Relaxed point defects in Ba3Pt7Au8 (P-62m)

Each is one defect in a periodic cell, named by the atoms that it adds and removes. Nearby atoms may have rearranged, and its site needn't be the most stable one. Unless it was free, the lattice is the bulk crystal's, which may come from another functional.

One Pt vacancy (Au24Ba9Pt20), relaxed in r2SCAN:
53
Lattice="-9.818 0 0 4.909 -8.5026 0 0 0 13.4023" pbc="T T T"
Ba -3.307 -5.728 0
Au 0 -5.668 0
Au 3.248 -5.626 0
Au -1.661 -2.877 0
Au -4.909 -2.834 0
Ba 1.602 -2.774 0
Au -6.496 0 0
Ba -3.204 0 0
Pt -0.774 -7.095 2.222
Au 4.09 -7.084 2.242
Pt 1.623 -5.625 2.222
Pt -0.848 -4.285 2.222
Pt -5.757 -4.218 2.222
Pt -3.286 -2.877 2.222
Pt -5.683 -1.408 2.222
Au -0.819 -1.419 2.242
Au -8.18 0 2.242
Ba -3.294 -5.706 4.47
Au 0 -5.668 4.456
Au 3.209 -5.559 4.468
Au -1.7 -2.944 4.468
Au -4.909 -2.834 4.456
Ba 1.615 -2.797 4.47
Au -6.418 0 4.468
Ba -3.229 0 4.47
Pt 0 0 4.472
Pt -0.753 -7.092 6.701
Au 4.072 -7.053 6.701
Pt 1.61 -5.609 6.701
Pt -0.856 -4.304 6.701
Pt -5.765 -4.199 6.701
Pt -3.299 -2.894 6.701
Pt -5.662 -1.41 6.701
Au -0.837 -1.45 6.701
Au -8.144 0 6.701
Ba -3.294 -5.706 8.932
Au 0 -5.668 8.946
Au 3.209 -5.559 8.934
Au -1.7 -2.944 8.934
Au -4.909 -2.834 8.946
Ba 1.615 -2.797 8.932
Au -6.418 0 8.934
Ba -3.229 0 8.932
Pt 0 0 8.93
Pt -0.774 -7.095 11.181
Au 4.09 -7.084 11.161
Pt 1.623 -5.625 11.181
Pt -0.848 -4.285 11.181
Pt -5.757 -4.218 11.181
Pt -3.286 -2.877 11.181
Pt -5.683 -1.408 11.181
Au -0.819 -1.419 11.161
Au -8.18 0 11.161
